Relaxed crystal structures

Mg2InPN4 (I-42m), relaxed in r2SCAN+rVV10:
{"group": "I-42m", "cell": {"a": 4.566, "c": 9.048}, "sites": [["In", "2a", 0, 0, 0], ["P", "2b", 0, 0, 0.5], ["Mg", "4d", 0, 0.5, 0.25], ["N", "8i", 0.2968, 0.2968, 0.1132]]}

Mg2InNbN4 (I-42m), relaxed in r2SCAN+rVV10:
{"group": "I-42m", "cell": {"a": 4.796, "c": 9.488}, "sites": [["In", "2a", 0, 0, 0], ["Nb", "2b", 0, 0, 0.5], ["Mg", "4d", 0, 0.5, 0.25], ["N", "8i", 0.2689, 0.2689, 0.1223]]}

Zn2InNbN4 (I-42m), relaxed in r2SCAN+rVV10:
{"group": "I-42m", "cell": {"a": 4.788, "c": 9.138}, "sites": [["In", "2a", 0, 0, 0], ["Nb", "2b", 0, 0, 0.5], ["Zn", "4d", 0, 0.5, 0.25], ["N", "8i", 0.2675, 0.2675, 0.126]]}

Zn2InTaN4 (I-42m), relaxed in r2SCAN+rVV10:
{"group": "I-42m", "cell": {"a": 4.788, "c": 9.137}, "sites": [["In", "2a", 0, 0, 0], ["Ta", "2b", 0, 0, 0.5], ["Zn", "4d", 0, 0.5, 0.25], ["N", "8i", 0.2679, 0.2679, 0.1257]]}

Mg2InVN4 (I-42m), relaxed in r2SCAN+rVV10:
{"group": "I-42m", "cell": {"a": 4.694, "c": 9.236}, "sites": [["In", "2a", 0, 0, 0], ["V", "2b", 0, 0, 0.5], ["Mg", "4d", 0, 0.5, 0.25], ["N", "8i", 0.281, 0.281, 0.1176]]}

Be2InPN4 (I-42m), relaxed in r2SCAN+rVV10:
{"group": "I-42m", "cell": {"a": 4.386, "c": 7.751}, "sites": [["In", "2a", 0, 0, 0], ["P", "2b", 0, 0, 0.5], ["Be", "4d", 0, 0.5, 0.25], ["N", "8i", 0.2931, 0.2931, 0.1349]]}

Be2InTaN4 (I-42m), relaxed in r2SCAN+rVV10:
{"group": "I-42m", "cell": {"a": 4.534, "c": 8.527}, "sites": [["In", "2a", 0, 0, 0], ["Ta", "2b", 0, 0, 0.5], ["Be", "4d", 0, 0.5, 0.25], ["N", "8i", 0.2672, 0.2672, 0.1451]]}

Zn2InNbN4 (Pmn21), relaxed in r2SCAN+rVV10:
{"group": "Pmn2_1", "cell": {"a": 6.764, "b": 5.753, "c": 5.399}, "sites": [["Zn", "4b", 0.2511, 0.332, 0], ["In", "2a", 0, 0.8278, -0.0005], ["Nb", "2a", 0, 0.1772, 0.5016], ["N", "4b", 0.2348, 0.3363, 0.3771], ["N", "2a", 0, 0.8508, 0.3995], ["N", "2a", 0, 0.182, 0.8611]]}

Zn2InNbN4 (Pm), relaxed in r2SCAN+rVV10:
{"group": "Pm", "cell": {"a": 5.876, "b": 3.107, "c": 5.315, "beta": 87.15}, "sites": [["Nb", "1a", 0, 0, 0], ["In", "1b", 0.494, 0.5, -0.0089], ["Zn", "1a", 0.2868, 0, 0.5441], ["Zn", "1b", 0.7826, 0.5, 0.5383], ["N", "1a", 0.2714, 0, 0.1772], ["N", "1b", 0.821, 0.5, 0.169], ["N", "1a", 0.5928, 0, 0.7017], ["N", "1b", 0.0857, 0.5, 0.7276]]}
